Relaxed crystal structures

Ti4MoC4 (I4/m), relaxed in r2SCAN:
{"group": "I4/m", "cell": {"a": 6.803, "c": 4.342}, "sites": [["Ti", "8h", 0.189, 0.3909, 0], ["Mo", "2a", 0, 0, 0], ["C", "8h", 0.0979, 0.7023, 0]]}

Ti4MoBC4 (I4/m), relaxed in r2SCAN:
{"group": "I4/m", "cell": {"a": 6.888, "c": 4.344}, "sites": [["Ti", "8h", 0.1936, 0.3982, 0], ["Mo", "2a", 0, 0, 0], ["C", "8h", 0.1007, 0.6991, 0], ["B", "2b", 0, 0, 0.5]]}
